Relaxed structures: Ni2Mn3O8

In Ni2Mn3O8, one Ni atom in 8 was replaced by Fe, Cu or Sb. All runs used one cell of 52 atoms, in which the atoms and the lattice relaxed.

Ni2Mn3O8 (C2/m), spin-polarized, relaxed in r2SCAN:
{"group": "C2/m", "cell": {"a": 9.291, "b": 5.661, "c": 4.85, "beta": 95.69}, "sites": [["Mn", "2a", 0, 0, 0], ["Mn", "4h", 0, 0.2568, 0.5], ["Ni", "4i", 0.2109, 0.5, 0.051], ["O", "4i", 0.1047, 0, 0.3465], ["O", "4i", 0.1096, 0.5, 0.3782], ["O", "8j", 0.1183, 0.2301, 0.8475]]}

Ni2Mn3O8 (C2/m), spin-polarized, relaxed in PBEsol:
{"group": "C2/m", "cell": {"a": 9.105, "b": 5.613, "c": 4.82, "beta": 94.7}, "sites": [["Mn", "2a", 0, 0, 0], ["Mn", "4h", 0, 0.2573, 0.5], ["Ni", "4i", 0.2126, 0.5, 0.0459], ["O", "4i", 0.107, 0, 0.344], ["O", "4i", 0.1132, 0.5, 0.3757], ["O", "8j", 0.1202, 0.2324, 0.8451]]}

Ni2Mn3O8 (C2/m), spin-polarized, relaxed in HISS:
{"group": "C2/m", "cell": {"a": 9.442, "b": 5.64, "c": 4.829, "beta": 97.5}, "sites": [["Mn", "2a", 0, 0, 0], ["Mn", "4h", 0, 0.2566, 0.5], ["Ni", "4i", 0.2101, 0.5, 0.0619], ["O", "4i", 0.1007, 0, 0.3526], ["O", "4i", 0.1051, 0.5, 0.3837], ["O", "8j", 0.115, 0.2278, 0.852]]}

Ni2Mn3O8 (C2/m), spin-polarized, relaxed in HSE06:
{"group": "C2/m", "cell": {"a": 9.454, "b": 5.661, "c": 4.849, "beta": 97.24}, "sites": [["Mn", "2a", 0, 0, 0], ["Mn", "4h", 0, 0.2565, 0.5], ["Ni", "4i", 0.2103, 0.5, 0.0607], ["O", "4i", 0.1014, 0, 0.3519], ["O", "4i", 0.1063, 0.5, 0.3837], ["O", "8j", 0.1158, 0.2282, 0.8515]]}

Fe substituting for Ni in Ni2Mn3O8 (C2/m), 1 in 8, spin-polarized, relaxed in r2SCAN:
52
Lattice="-0.5787 5.6657 4.8228 -0.5787 -5.6657 4.8228 9.329 0 0.1443" pbc="T T T"
Mn 0 0 0.021
Ni 6.611 0 0.326
O 0.757 0 1.718
O 5.484 0 1.885
Mn 4.402 -1.38 2.456
Mn 4.402 1.38 2.456
Mn 9.016 -1.454 2.571
Mn 9.016 1.454 2.571
O 7.937 -2.832 3.146
O 3.314 0 3.071
O 7.937 2.832 3.146
O 3.333 -2.828 3.179
O 3.333 2.828 3.179
O 7.96 0 3.302
O 0.606 -4.363 4.125
O 0.597 -1.298 4.129
O 0.597 1.298 4.129
O 0.606 4.363 4.125
O 5.284 -4.138 4.158
O 5.291 -1.53 4.17
O 5.291 1.53 4.17
O 5.284 4.138 4.158
Fe 2.17 0 4.542
Ni 6.805 -2.83 4.703
Ni 6.805 2.83 4.703
Mn 4.091 -2.828 4.874
Mn 4.091 2.828 4.874
Mn 8.73 0 4.995
Ni 1.348 -2.839 5.128
Ni 1.348 2.839 5.128
Ni 6.028 0 5.167
O 2.9 -4.136 5.588
O 2.891 -1.527 5.595
O 2.891 1.527 5.595
O 2.9 4.136 5.588
O 7.554 -4.363 5.694
O 7.549 -1.305 5.705
O 7.549 1.305 5.705
O 7.554 4.363 5.694
O 0.173 0 6.538
O 4.877 -2.817 6.555
O 4.877 2.817 6.555
O 0.207 -2.836 6.685
O 4.893 0 6.72
O 0.207 2.836 6.685
Mn 3.813 -1.378 7.297
Mn 3.813 1.378 7.297
Mn 8.447 -1.457 7.4
Mn 8.447 1.457 7.4
O 2.717 0 7.861
O 7.389 0 8.127
Ni 1.578 0 9.413

Fe substituting for Ni in Ni2Mn3O8 (C2/m), 1 in 8, spin-polarized, relaxed in PBEsol:
52
Lattice="-0.5468 5.6096 4.803 -0.5468 -5.6096 4.803 9.154 0 0.1845" pbc="T T T"
Mn 0.009 0 0.027
Ni 6.511 0 0.341
O 0.77 0 1.721
O 5.428 0 1.888
Mn 4.345 -1.374 2.451
Mn 4.345 1.374 2.451
Mn 8.853 -1.442 2.607
Mn 8.853 1.442 2.607
O 3.26 0 3.076
O 3.265 -2.798 3.182
O 7.763 -2.806 3.179
O 3.265 2.798 3.182
O 7.763 2.806 3.179
O 7.798 0 3.333
O 0.635 -4.306 4.108
O 0.612 -1.296 4.118
O 0.612 1.296 4.118
O 0.635 4.306 4.108
O 5.219 -4.106 4.168
O 5.225 -1.509 4.158
O 5.225 1.509 4.158
O 5.219 4.106 4.168
Fe 2.159 0 4.535
Ni 6.683 -2.805 4.737
Ni 6.683 2.805 4.737
Mn 4.033 -2.808 4.863
Mn 4.033 2.808 4.863
Mn 8.576 0 5.022
Ni 1.355 -2.805 5.101
Ni 5.95 0 5.15
Ni 1.355 2.805 5.101
O 2.859 -4.11 5.592
O 2.843 -1.496 5.593
O 2.843 1.496 5.593
O 2.859 4.11 5.592
O 7.425 -4.307 5.719
O 7.406 -1.304 5.728
O 7.406 1.304 5.728
O 7.425 4.307 5.719
O 4.827 -2.807 6.547
O 0.214 0 6.511
O 4.827 2.807 6.547
O 0.259 -2.81 6.657
O 4.861 0 6.702
O 0.259 2.81 6.657
Mn 3.767 -1.36 7.28
Mn 3.767 1.36 7.28
Mn 8.318 -1.445 7.416
Mn 8.318 1.445 7.416
O 2.67 0 7.857
O 7.266 0 8.146
Ni 1.572 0 9.406

Fe substituting for Ni in Ni2Mn3O8 (C2/m), 1 in 8, spin-polarized, relaxed in HISS:
52
Lattice="-0.6592 5.6441 4.7855 -0.6592 -5.6441 4.7855 9.4915 0 0.0069" pbc="T T T"
Mn 0.002 0 0.021
Ni 6.711 0 0.283
O 0.704 0 1.725
O 5.514 0 1.821
Mn 9.137 -1.45 2.416
Mn 4.444 -1.373 2.373
Mn 4.444 1.373 2.373
Mn 9.137 1.45 2.416
O 3.39 0 2.927
O 8.075 -2.826 2.966
O 8.075 2.826 2.966
O 3.386 -2.817 3.075
O 8.091 0 3.118
O 3.386 2.817 3.075
O 0.524 -4.36 4.1
O 5.283 -4.108 4.068
O 5.284 -1.538 4.073
O 0.491 -1.292 4.1
O 0.491 1.292 4.1
O 5.284 1.538 4.073
O 5.283 4.108 4.068
O 0.524 4.36 4.1
Fe 2.13 0 4.434
Ni 6.873 -2.822 4.503
Ni 6.873 2.822 4.503
Mn 4.094 -2.822 4.773
Mn 8.809 0 4.814
Mn 4.094 2.822 4.773
Ni 1.286 -2.826 5.112
Ni 6.039 0 5.083
Ni 1.286 2.826 5.112
O 7.642 -4.36 5.506
O 2.913 -4.111 5.476
O 2.908 -1.557 5.484
O 7.631 -1.285 5.517
O 7.631 1.285 5.517
O 2.908 1.557 5.484
O 2.913 4.111 5.476
O 7.642 4.36 5.506
O 4.825 -2.816 6.461
O 0.04 0 6.498
O 4.825 2.816 6.461
O 0.066 -2.824 6.644
O 4.831 0 6.611
O 0.066 2.824 6.644
Mn 3.77 -1.377 7.17
Mn 8.49 -1.449 7.204
Mn 3.77 1.377 7.17
Mn 8.49 1.449 7.204
O 2.696 0 7.717
O 7.447 0 7.911
Ni 1.486 0 9.251

Fe substituting for Ni in Ni2Mn3O8 (C2/m), 1 in 8, spin-polarized, relaxed in HSE06:
52
Lattice="-0.648 5.6652 4.8092 -0.648 -5.6652 4.8092 9.4954 0 0.0299" pbc="T T T"
Mn 0.001 0 0.017
Ni 6.714 0 0.297
O 0.719 0 1.725
O 5.527 0 1.846
Mn 9.151 -1.454 2.448
Mn 4.447 -1.379 2.4
Mn 4.447 1.379 2.4
Mn 9.151 1.454 2.448
O 8.078 -2.835 3.001
O 3.377 0 2.971
O 8.078 2.835 3.001
O 3.385 -2.829 3.107
O 3.385 2.829 3.107
O 8.098 0 3.156
O 0.543 -4.374 4.116
O 5.302 -4.127 4.1
O 5.304 -1.541 4.108
O 0.521 -1.294 4.116
O 0.521 1.294 4.116
O 5.304 1.541 4.108
O 5.302 4.127 4.1
O 0.543 4.374 4.116
Ni 6.885 -2.832 4.548
Fe 2.148 0 4.462
Ni 6.885 2.832 4.548
Mn 4.106 -2.831 4.811
Mn 4.106 2.831 4.811
Mn 8.828 0 4.859
Ni 1.301 -2.837 5.132
Ni 6.057 0 5.12
Ni 1.301 2.837 5.132
O 2.914 -4.127 5.518
O 2.908 -1.551 5.522
O 2.908 1.551 5.522
O 2.914 4.127 5.518
O 7.649 -4.373 5.555
O 7.642 -1.293 5.565
O 7.642 1.293 5.565
O 7.649 4.373 5.555
O 4.848 -2.822 6.505
O 0.066 0 6.526
O 4.848 2.822 6.505
O 0.097 -2.835 6.675
O 4.86 0 6.66
O 0.097 2.835 6.675
Mn 3.787 -1.381 7.221
Mn 3.787 1.381 7.221
Mn 8.513 -1.454 7.26
Mn 8.513 1.454 7.26
O 2.702 0 7.769
O 7.462 0 7.971
Ni 1.505 0 9.314

Cu substituting for Ni in Ni2Mn3O8 (C2/m), 1 in 8, spin-polarized, relaxed in r2SCAN:
52
Lattice="-0.5954 5.655 4.8215 -0.5954 -5.655 4.8215 9.3257 0 0.112" pbc="T T T"
Mn 0.002 0 0.038
Ni 6.615 0 0.296
O 0.755 0 1.735
O 5.495 0 1.85
Mn 4.399 -1.37 2.413
Mn 4.399 1.37 2.413
Mn 9.014 -1.449 2.553
Mn 9.014 1.449 2.553
O 3.338 0 2.984
O 3.323 -2.819 3.136
O 7.924 -2.818 3.128
O 3.323 2.819 3.136
O 7.924 2.818 3.128
O 7.955 0 3.282
O 0.587 -4.353 4.138
O 5.265 -4.121 4.134
O 5.274 -1.523 4.129
O 5.274 1.523 4.129
O 5.265 4.121 4.134
O 0.587 4.353 4.138
O 0.586 -1.296 4.151
O 0.586 1.296 4.151
Cu 2.081 0 4.597
Ni 6.783 -2.824 4.68
Ni 6.783 2.824 4.68
Mn 4.071 -2.811 4.831
Mn 4.071 2.811 4.831
Mn 8.713 0 4.982
Ni 1.33 -2.83 5.143
Ni 5.998 0 5.139
Ni 1.33 2.83 5.143
O 2.892 -4.123 5.554
O 2.873 -1.516 5.565
O 2.873 1.516 5.565
O 2.892 4.123 5.554
O 7.536 -4.353 5.677
O 7.524 -1.301 5.682
O 7.524 1.301 5.682
O 7.536 4.353 5.677
O 4.854 -2.805 6.517
O 4.854 2.805 6.517
O 0.131 0 6.569
O 0.182 -2.827 6.698
O 4.872 0 6.697
O 0.182 2.827 6.698
Mn 3.783 -1.375 7.258
Mn 3.783 1.375 7.258
Mn 8.408 -1.454 7.382
Mn 8.408 1.454 7.382
O 2.689 0 7.832
O 7.345 0 8.112
Ni 1.55 0 9.386

Cu substituting for Ni in Ni2Mn3O8 (C2/m), 1 in 8, spin-polarized, relaxed in PBEsol:
52
Lattice="-0.5497 5.6114 4.8003 -0.5497 -5.6114 4.8003 9.1444 0 0.1776" pbc="T T T"
Mn 0.009 0 0.042
Ni 6.512 0 0.315
O 0.771 0 1.73
O 5.443 0 1.867
Mn 4.341 -1.359 2.428
Mn 4.341 1.359 2.428
Mn 8.849 -1.443 2.612
Mn 8.849 1.443 2.612
O 3.281 0 3.006
O 3.266 -2.794 3.157
O 7.749 -2.799 3.18
O 3.266 2.794 3.157
O 7.749 2.799 3.18
O 7.797 0 3.338
O 0.623 -4.308 4.115
O 5.21 -4.103 4.147
O 5.219 -1.501 4.142
O 0.606 -1.308 4.127
O 0.606 1.308 4.127
O 5.219 1.501 4.142
O 5.21 4.103 4.147
O 0.623 4.308 4.115
Cu 2.086 0 4.6
Ni 6.667 -2.802 4.736
Ni 6.667 2.802 4.736
Mn 4.022 -2.789 4.842
Mn 4.022 2.789 4.842
Mn 8.576 0 5.026
Ni 1.348 -2.811 5.114
Ni 5.932 0 5.143
Ni 1.348 2.811 5.114
O 2.86 -4.106 5.566
O 2.84 -1.508 5.589
O 2.84 1.508 5.589
O 2.86 4.106 5.566
O 7.412 -4.308 5.718
O 7.394 -1.302 5.727
O 7.394 1.302 5.727
O 7.412 4.308 5.718
O 4.831 -2.784 6.515
O 0.189 0 6.537
O 4.831 2.784 6.515
O 0.254 -2.805 6.666
O 4.859 0 6.699
O 0.254 2.805 6.666
Mn 3.762 -1.363 7.261
Mn 3.762 1.363 7.261
Mn 8.289 -1.444 7.416
Mn 8.289 1.444 7.416
O 2.658 0 7.831
O 7.236 0 8.151
Ni 1.571 0 9.387

Cu substituting for Ni in Ni2Mn3O8 (C2/m), 1 in 8, spin-polarized, relaxed in HISS:
52
Lattice="-0.6698 5.6346 4.7877 -0.6698 -5.6346 4.7877 9.4689 0 -0.015" pbc="T T T"
Mn 0 0 0.029
Ni 6.691 0 0.264
O 0.708 0 1.728
O 5.499 0 1.796
Mn 4.423 -1.367 2.346
Mn 4.423 1.367 2.346
Mn 9.127 -1.443 2.403
Mn 9.127 1.443 2.403
O 3.369 0 2.887
O 3.364 -2.811 3.046
O 8.057 -2.81 2.961
O 3.364 2.811 3.046
O 8.057 2.81 2.961
O 8.08 0 3.11
O 5.262 -1.53 4.048
O 5.262 1.53 4.048
O 0.509 -4.351 4.11
O 5.255 -4.093 4.053
O 0.517 -1.274 4.121
O 0.517 1.274 4.121
O 5.255 4.093 4.053
O 0.509 4.351 4.11
Ni 6.844 -2.814 4.49
Cu 2.055 0 4.501
Ni 6.844 2.814 4.49
Mn 4.067 -2.803 4.743
Mn 4.067 2.803 4.743
Mn 8.786 0 4.81
Ni 1.273 -2.818 5.123
Ni 6.006 0 5.067
Ni 1.273 2.818 5.123
O 7.611 -4.35 5.502
O 2.89 -4.094 5.451
O 2.874 -1.517 5.456
O 7.604 -1.283 5.503
O 7.604 1.283 5.503
O 2.874 1.517 5.456
O 2.89 4.094 5.451
O 7.611 4.35 5.502
O 4.792 -2.798 6.433
O 4.792 2.798 6.433
O 0.019 0 6.524
O 4.809 0 6.604
O 0.056 -2.817 6.656
O 0.056 2.817 6.656
Mn 3.738 -1.371 7.149
Mn 3.738 1.371 7.149
Mn 8.449 -1.447 7.197
Mn 8.449 1.447 7.197
O 2.667 0 7.708
O 7.4 0 7.902
Ni 1.459 0 9.241

Cu substituting for Ni in Ni2Mn3O8 (C2/m), 1 in 8, spin-polarized, relaxed in HSE06:
52
Lattice="-0.6627 5.6548 4.8105 -0.6627 -5.6548 4.8105 9.4855 0 0.0014" pbc="T T T"
Mn 0.001 0 0.03
Ni 6.707 0 0.271
O 0.719 0 1.736
O 5.526 0 1.814
Mn 4.437 -1.371 2.363
Mn 9.146 -1.448 2.431
Mn 4.437 1.371 2.363
Mn 9.146 1.448 2.431
O 3.378 0 2.908
O 8.065 -2.82 2.99
O 8.065 2.82 2.99
O 3.37 -2.82 3.069
O 8.092 0 3.142
O 3.37 2.82 3.069
O 0.525 -4.364 4.129
O 5.279 -4.11 4.08
O 5.287 -1.533 4.075
O 0.528 -1.282 4.143
O 0.528 1.282 4.143
O 5.287 1.533 4.075
O 5.279 4.11 4.08
O 0.525 4.364 4.129
Ni 6.861 -2.824 4.529
Cu 2.058 0 4.533
Ni 6.861 2.824 4.529
Mn 4.083 -2.813 4.773
Mn 4.083 2.813 4.773
Mn 8.806 0 4.851
Ni 1.287 -2.829 5.146
Ni 6.026 0 5.099
Ni 1.287 2.829 5.146
O 7.627 -4.364 5.544
O 2.899 -4.111 5.485
O 2.88 -1.523 5.492
O 7.617 -1.291 5.547
O 7.617 1.291 5.547
O 2.88 1.523 5.492
O 2.899 4.111 5.485
O 7.627 4.364 5.544
O 4.82 -2.807 6.47
O 4.82 2.807 6.47
O 0.035 0 6.555
O 4.839 0 6.645
O 0.078 -2.827 6.69
O 0.078 2.827 6.69
Mn 8.475 -1.452 7.248
Mn 3.757 -1.377 7.191
Mn 3.757 1.377 7.191
Mn 8.475 1.452 7.248
O 2.674 0 7.751
O 7.419 0 7.958
Ni 1.476 0 9.294

Sb substituting for Ni in Ni2Mn3O8 (C2/m), 1 in 8, spin-polarized, relaxed in r2SCAN:
52
Lattice="-0.6161 5.7042 4.8417 -0.6161 -5.7042 4.8417 9.5291 0 0.0964" pbc="T T T"
Mn 0.014 0 0.095
Ni 6.812 0 0.285
O 0.684 0 1.845
O 5.666 0 1.823
Mn 4.605 -1.418 2.36
Mn 4.605 1.418 2.36
Mn 9.101 -1.48 2.588
Mn 9.101 1.48 2.588
O 3.503 0 2.921
O 8.04 -2.88 3.144
O 3.485 -2.841 3.088
O 3.485 2.841 3.088
O 8.04 2.88 3.144
O 8.042 0 3.32
O 5.407 -1.554 4.108
O 5.407 1.554 4.108
O 0.584 -4.41 4.198
O 5.434 -4.162 4.158
O 0.398 -1.387 4.225
O 0.398 1.387 4.225
O 5.434 4.162 4.158
O 0.584 4.41 4.198
Sb 2.213 0 4.446
Ni 6.921 -2.859 4.72
Ni 6.921 2.859 4.72
Mn 4.202 -2.89 4.796
Mn 4.202 2.89 4.796
Mn 8.783 0 5.027
Ni 6.126 0 5.112
Ni 1.291 -2.911 5.234
Ni 1.291 2.911 5.234
O 3.008 -4.177 5.532
O 2.95 -1.626 5.513
O 2.95 1.626 5.513
O 3.008 4.177 5.532
O 7.692 -4.399 5.699
O 7.624 -1.308 5.737
O 7.624 1.308 5.737
O 7.692 4.399 5.699
O 4.999 -2.853 6.484
O 4.999 2.853 6.484
O 0.061 0 6.609
O 4.971 0 6.643
O 0.102 -2.866 6.776
O 0.102 2.866 6.776
Mn 3.92 -1.383 7.264
Mn 3.92 1.383 7.264
Mn 8.544 -1.463 7.437
Mn 8.544 1.463 7.437
O 2.782 0 7.819
O 7.512 0 8.189
Ni 1.614 0 9.367

Sb substituting for Ni in Ni2Mn3O8 (C2/m), 1 in 8, spin-polarized, relaxed in PBEsol:
52
Lattice="-0.5554 5.6507 4.8109 -0.5554 -5.6507 4.8109 9.3071 0 0.1869" pbc="T T T"
Mn 0.016 0 0.02
Ni 6.655 0 0.344
O 0.725 0 1.741
O 5.55 0 1.896
Mn 4.475 -1.394 2.449
Mn 4.475 1.394 2.449
Mn 8.946 -1.464 2.593
Mn 8.946 1.464 2.593
O 3.345 0 3.016
O 3.377 -2.81 3.203
O 7.882 -2.845 3.176
O 3.377 2.81 3.203
O 7.882 2.845 3.176
O 7.894 0 3.319
O 0.647 -4.362 4.105
O 0.514 -1.368 4.134
O 0.514 1.368 4.134
O 0.647 4.362 4.105
O 5.342 -4.154 4.17
O 5.32 -1.531 4.175
O 5.32 1.531 4.175
O 5.342 4.154 4.17
Sb 2.144 0 4.62
Ni 6.795 -2.827 4.731
Ni 6.795 2.827 4.731
Mn 4.147 -2.872 4.88
Mn 4.147 2.872 4.88
Mn 8.599 0 5.018
Ni 1.359 -2.913 5.142
Ni 1.359 2.913 5.142
Ni 6.024 0 5.166
O 2.959 -4.168 5.589
O 2.959 4.168 5.589
O 7.547 -4.343 5.702
O 2.917 -1.651 5.663
O 7.489 -1.313 5.741
O 7.489 1.313 5.741
O 2.917 1.651 5.663
O 7.547 4.343 5.702
O 0.182 0 6.472
O 4.94 -2.838 6.57
O 4.94 2.838 6.57
O 0.227 -2.843 6.671
O 4.92 0 6.695
O 0.227 2.843 6.671
Mn 3.875 -1.385 7.328
Mn 3.875 1.385 7.328
Mn 8.449 -1.457 7.423
Mn 8.449 1.457 7.423
O 2.75 0 7.845
O 7.417 0 8.153
Ni 1.635 0 9.394

Sb substituting for Ni in Ni2Mn3O8 (C2/m), 1 in 8, spin-polarized, relaxed in HSE06 (doubtful: the run may have ended in a false, metastable or unconverged electronic or spin state):
52
Lattice="-0.669 5.6778 4.8774 -0.669 -5.6778 4.8774 9.6699 0 0.0108" pbc="T T T"
Mn 0.029 0 0.097
Ni 6.876 0 0.341
O 5.676 0 1.837
O 0.679 0 1.879
Mn 4.628 -1.441 2.329
Mn 4.628 1.441 2.329
Mn 9.238 -1.461 2.52
Mn 9.238 1.461 2.52
O 3.515 0 2.843
O 8.192 -2.852 3.09
O 3.529 -2.821 3.056
O 3.529 2.821 3.056
O 8.192 2.852 3.09
O 8.189 0 3.253
O 5.42 -1.548 4.074
O 5.42 1.548 4.074
O 0.529 -4.39 4.238
O 0.529 4.39 4.238
O 5.489 -4.09 4.287
O 0.386 -1.319 4.272
Sb 2.19 0 4.28
O 0.386 1.319 4.272
O 5.489 4.09 4.287
Ni 6.997 -2.845 4.678
Ni 6.997 2.845 4.678
Mn 4.226 -2.863 4.768
Mn 4.226 2.863 4.768
Mn 8.876 0 4.991
Ni 6.137 0 5.119
Ni 1.269 -2.871 5.279
O 2.849 -1.55 5.326
O 2.849 1.55 5.326
Ni 1.269 2.871 5.279
O 3.011 -4.118 5.531
O 3.011 4.118 5.531
O 7.812 -4.385 5.69
O 7.731 -1.293 5.708
O 7.731 1.293 5.708
O 7.812 4.385 5.69
O 4.939 -2.825 6.49
O 4.939 2.825 6.49
O 4.97 0 6.629
O -0.023 0 6.672
O 0.028 -2.855 6.842
O 0.028 2.855 6.842
Mn 3.894 -1.353 7.261
Mn 3.894 1.353 7.261
Mn 8.619 -1.457 7.416
Mn 8.619 1.457 7.416
O 2.752 0 7.844
O 7.6 0 8.174
Ni 1.596 0 9.383
